Relaxed point defects in GeScTe3 (R-3)

Each is one defect in a periodic cell, named by the atoms that it adds and removes. Nearby atoms may have rearranged, and its site needn't be the most stable one. Unless it was free, the lattice is the bulk crystal's, which may come from another functional.

One Ge vacancy (Ge13Sc14Te42), relaxed in r2SCAN+rVV10:
69
Lattice="3.5456 10.2352 -7.1243 -7.0911 8.1881 7.1243 10.6367 2.047 7.1243" pbc="T T T"
Te 3.437 11.3 -5.625
Te 1.055 6.136 -1.853
Te 4.766 8.353 -1.884
Te 8.331 10.16 -1.878
Te 1.216 10.137 -1.847
Te 4.52 12.308 -1.844
Te 1.161 14.47 -1.841
Ge 3.559 6.178 -1.213
Ge -0.065 12.286 -1.168
Ge 7.029 12.273 -1.202
Sc 0.141 4.026 -0.039
Sc -0.015 8.175 0.019
Sc 7.095 8.223 -0.034
Sc 3.509 10.244 0.024
Sc 3.479 14.366 0.021
Sc -0.059 16.404 0.027
Sc 10.675 10.193 0.067
Ge 3.563 6.177 1.182
Ge -0.034 12.311 1.224
Ge 7.063 12.331 1.196
Te 2.361 3.984 1.848
Te -1.014 6.009 1.844
Te 12.833 10.062 1.798
Te -1.01 18.604 1.848
Te 6.05 6.191 1.859
Te 2.285 8.309 1.881
Te 9.307 8.269 1.887
Te -1.256 10.121 1.88
Te 5.848 10.149 1.859
Te 2.469 12.311 1.877
Te 9.572 12.294 1.875
Te -1.275 14.47 1.909
Te 5.791 14.477 1.875
Te 2.213 16.352 1.9
Te -5.764 10.396 5.115
Te 4.622 4.255 5.172
Te -2.49 8.178 5.24
Te -2.246 12.232 5.223
Te 4.769 16.507 5.218
Te 8.129 2.069 5.331
Te 1.225 6.046 5.289
Te 4.622 8.169 5.28
Te 8.337 10.317 5.277
Te 1.258 10.362 5.266
Te 4.791 12.186 5.271
Te 1.067 14.351 5.254
Te 8.09 14.355 5.287
Te 8.36 5.917 5.373
Te 8.232 18.481 5.477
Ge -0.01 8.219 5.939
Ge 7.123 8.141 5.956
Ge 3.556 14.358 5.951
Sc 6.784 4.043 6.963
Sc -3.49 10.288 7.041
Sc 3.569 10.248 7.124
Sc 0.026 12.325 7.125
Sc 7.086 12.293 7.136
Sc 3.491 6.191 7.167
Sc 6.991 16.452 7.21
Ge 7.113 8.137 8.34
Ge -0.01 8.231 8.332
Ge 3.551 14.349 8.347
Te 5.877 5.954 8.983
Te 2.487 8.228 9.018
Te 5.871 10.302 8.995
Te -1.229 10.41 8.98
Te 2.316 12.171 8.986
Te 6.042 14.282 9.014
Ge 3.506 10.478 13.247
